Relaxed structures: P63/mmc PtSb(10-10) on P63/mmc AuSn(10-10)

1 cell of PtSb(10-10) on 1 of AuSn(10-10), with [1-210] along [1-210]; the film is strained by +4.2% and +1.2% in the plane and −2.7% along its normal. The learned potential PET-MAD placed the film on the substrate, for up to three pairs of terminations. DFT then relaxed up to 6 Å on each side of the interface, with the rest of the substrate held and the rest of the film rigid, and the same atoms of each slab alone.

The interface (8 Au, 8 Pt, 8 Sb and 8 Sn atoms), relaxed in r2SCAN+rVV10:
32
Lattice="4.3343 0 0 0 5.5855 0 0 0 40.96" pbc="T T F"
Sn 0.019 1.395 6.816
Au 2.187 2.8 7.958
Au 2.185 5.575 7.966
Sn 0.018 4.188 9.072
Sn 2.168 1.397 10.454
Au 0 0 11.613
Au 0 2.793 11.613
Sn 2.167 4.189 12.864
Sn 0 1.396 14.115
Au 2.167 0 15.36
Au 2.167 2.79 15.364
Sn 4.333 4.187 16.569
Sn 2.164 1.392 17.851
Au 4.33 2.792 19.071
Au 4.331 5.577 19.072
Sn 2.164 4.183 20.318
Sb 4.329 1.39 21.606
Pt 2.158 2.789 22.697
Pt 2.165 5.576 22.698
Sb 4.329 4.183 23.794
Sb 2.16 1.391 25.07
Pt 4.326 2.787 26.171
Pt 4.327 5.583 26.168
Sb 2.159 4.185 27.292
Sb 4.327 1.392 28.548
Pt 2.157 0.002 29.653
Pt 2.161 2.782 29.658
Sb 4.327 4.182 30.734
Sb 2.161 1.388 32.098
Pt 4.326 2.791 33.036
Pt 4.327 5.568 33.037
Sb 2.161 4.183 34.153

The slab of P63/mmc AuSn(10-10) alone (8 Au and 8 Sn atoms), relaxed in r2SCAN+rVV10:
16
Lattice="4.3343 0 0 0 5.5855 0 0 0 26.88" pbc="T T F"
Sn 0.019 1.395 6.776
Au 2.187 2.8 7.919
Au 2.185 5.575 7.926
Sn 0.018 4.188 9.032
Sn 2.168 1.397 10.415
Au 0 0 11.573
Au 0 2.793 11.573
Sn 2.167 4.189 12.825
Sn 0 1.396 14.076
Au 2.168 0.013 15.313
Au 2.168 2.78 15.314
Sn 0.001 4.19 16.489
Sn 2.191 1.397 17.872
Au 0.025 0.007 18.966
Au 0.025 2.786 18.965
Sn 2.192 4.189 20.142

The strained slab of P63/mmc PtSb(10-10) alone (8 Pt and 8 Sb atoms), relaxed in r2SCAN+rVV10:
16
Lattice="4.3343 0 0 0 5.5855 0 0 0 25.6" pbc="T T F"
Sb 4.326 1.391 6.555
Pt 2.159 2.781 7.678
Pt 2.159 5.585 7.679
Sb 4.326 4.183 8.604
Sb 2.159 1.391 9.997
Pt 4.326 2.797 11.057
Pt 4.326 5.572 11.054
Sb 2.159 4.185 12.172
Sb 4.327 1.392 13.428
Pt 2.156 0.002 14.533
Pt 2.161 2.782 14.538
Sb 4.327 4.182 15.614
Sb 2.16 1.388 16.978
Pt 4.326 2.791 17.916
Pt 4.326 5.568 17.917
Sb 2.161 4.183 19.032
